Relaxed surfaces of Ru2HfTa3O12 (Cmm2)

Miller indices refer to the conventional cell with roughly a = 6.9 Å, b = 6.8 Å, c = 8.9 Å. A slab's termination, or an adsorbate's site, needn't be the most stable one. Unless it was free, the lattice is the bulk crystal's, which may come from another functional.

A (100) slab (3 Hf, 36 O, 6 Ru and 9 Ta atoms, net moment 7 μB), relaxed in r2SCAN:
54
Lattice="6.8092 0 0 0 8.9778 0 0 0 24.7448" pbc="T T F"
O 0 0.008 7.651
O 0 3.032 7.67
O 0 5.984 7.676
O 2.024 1.504 8.75
O 4.786 1.504 8.75
O 2.037 7.397 8.664
O 4.773 7.397 8.664
Ta 0 1.565 8.794
O 2.132 4.567 8.794
O 4.677 4.567 8.794
Ta 0 7.478 8.789
Ru 3.405 8.942 8.805
Ru 0 4.527 8.933
Hf 3.405 2.928 9.108
Ta 3.405 6.056 9.051
O 0 2.901 10.29
O 0 6.123 10.346
O 0 8.942 10.272
O 3.405 6.06 10.897
O 3.405 2.979 11.052
O 3.405 8.949 11.094
O 1.437 1.433 12.372
O 5.372 1.433 12.372
Ta 3.405 1.451 12.372
Hf 0 2.916 12.372
O 1.3 4.58 12.372
Ru 3.405 4.604 12.372
O 5.509 4.58 12.372
Ta 0 6.04 12.372
O 1.448 7.442 12.372
O 5.361 7.442 12.372
Ta 3.405 7.451 12.372
Ru 0 8.923 12.372
O 3.405 2.979 13.693
O 3.405 8.949 13.651
O 3.405 6.06 13.848
O 0 6.123 14.399
O 0 2.901 14.454
O 0 8.942 14.473
Hf 3.405 2.928 15.636
Ta 3.405 6.056 15.694
Ru 0 4.527 15.812
Ru 3.405 8.942 15.94
O 2.024 1.504 15.995
O 4.786 1.504 15.995
Ta 0 1.565 15.951
O 2.132 4.567 15.95
O 4.677 4.567 15.95
Ta 0 7.478 15.956
O 2.037 7.397 16.081
O 4.773 7.397 16.081
O 0 0.008 17.094
O 0 3.032 17.075
O 0 5.984 17.069

A (110) slab (3 Hf, 36 O, 6 Ru and 9 Ta atoms, net moment 7 μB), relaxed in r2SCAN with the first 24 atoms held:
54
Lattice="4.8288 0 0 0 8.9778 0 0 0 29.1028" pbc="T T F"
O 0.976 1.443 11.945
O 0.897 4.578 11.866
O 0.976 7.453 11.945
O 3.4 6.077 12.329
O 3.325 2.962 12.403
O 3.308 8.963 12.419
Ta 2.373 1.543 13.35
Ru 2.373 4.587 13.35
Ta 2.373 7.386 13.35
O 1.42 2.962 14.297
O 1.437 8.963 14.28
O 1.346 6.077 14.371
O 3.769 1.443 14.754
O 3.848 4.578 14.834
O 3.769 7.453 14.755
Hf 4.773 2.926 15.764
Ta 4.773 6.024 15.764
Ru 4.773 8.938 15.764
O 0.869 4.578 16.694
O 0.949 1.443 16.774
O 0.948 7.453 16.774
O 3.297 2.962 17.231
O 3.372 6.077 17.157
O 3.28 8.963 17.248
O 2.953 2.914 7.446
O 2.822 5.995 7.424
O 2.928 8.967 7.453
Ru 2.141 4.484 8.396
Ta 2.486 1.516 8.563
Ta 2.425 7.47 8.553
O 1.28 8.955 9.313
O 1.3 2.894 9.355
O 1.228 6.135 9.385
O 3.782 1.466 9.885
O 3.738 7.462 9.852
O 3.88 4.566 10.054
Ta 4.786 6.034 10.944
Ru 4.775 8.914 10.918
Hf 4.795 2.957 11
Ta 2.343 1.502 18.161
Ru 2.321 4.603 18.216
Ta 2.326 7.403 18.18
O 1.46 8.963 19.016
O 1.363 2.969 19.139
O 1.288 6.091 19.294
O 3.645 1.486 19.658
O 3.646 7.389 19.654
O 3.624 4.558 19.855
Hf 0.001 2.92 20.549
Ta 4.783 5.964 20.637
Ru 4.354 8.893 20.837
O 0.625 4.513 21.618
O 0.353 1.351 21.717
O 4.698 7.306 21.944

A (010) slab (3 Hf, 36 O, 6 Ru and 9 Ta atoms, net moment 4.7 μB), relaxed in r2SCAN:
54
Lattice="6.8486 0 0 0 8.9778 0 0 0 24.6578" pbc="T T F"
O 0 1.341 7.638
O 0 4.565 7.576
O 0 7.508 7.63
O 2.08 2.848 8.625
O 4.769 2.848 8.625
Ta 0 6.003 8.736
O 2.166 8.946 8.744
O 4.683 8.946 8.744
Hf 0 2.999 8.842
O 2.053 6.083 8.758
O 4.796 6.083 8.758
Ru 0 0.008 8.87
Ru 3.424 4.468 8.872
Ta 3.424 1.552 9.031
Ta 3.424 7.38 9.1
O 0 4.594 10.213
O 0 1.539 10.335
O 0 7.451 10.301
O 3.424 1.488 10.863
O 3.424 7.479 10.933
O 3.424 4.553 10.982
O 1.291 0.026 12.329
Ru 3.424 0.025 12.329
O 5.558 0.026 12.329
Ta 0 1.57 12.329
O 1.366 3.001 12.329
Hf 3.424 2.96 12.329
O 5.482 3.001 12.329
Ru 0 4.637 12.329
Ta 3.424 5.902 12.329
O 1.482 6.129 12.329
O 5.367 6.129 12.329
Ta 0 7.411 12.329
O 3.424 4.553 13.676
O 3.424 7.479 13.725
O 3.424 1.488 13.795
O 0 1.539 14.322
O 0 4.594 14.445
O 0 7.451 14.357
Ta 3.424 1.552 15.627
Ta 3.424 7.38 15.558
Ru 0 0.008 15.788
Hf 0 2.999 15.816
Ru 3.424 4.468 15.786
Ta 0 6.003 15.922
O 2.053 6.083 15.9
O 4.796 6.083 15.9
O 2.166 8.946 15.913
O 4.683 8.946 15.913
O 2.08 2.848 16.033
O 4.769 2.848 16.033
O 0 1.341 17.02
O 0 7.508 17.028
O 0 4.565 17.082
